Relaxed crystal structures

Sr3Al2O6 (C2/m), relaxed in r2SCAN:
{"group": "C2/m", "cell": {"a": 7.094, "b": 10.9, "c": 5.137, "beta": 84.68}, "sites": [["Sr", "2d", 0, 0.5, 0.5], ["Sr", "4h", 0, 0.1931, 0.5], ["Al", "4i", 0.1626, 0, 0.8729], ["O", "4i", 0.0843, 0, 0.2121], ["O", "8j", 0.2749, 0.1312, 0.7298]]}
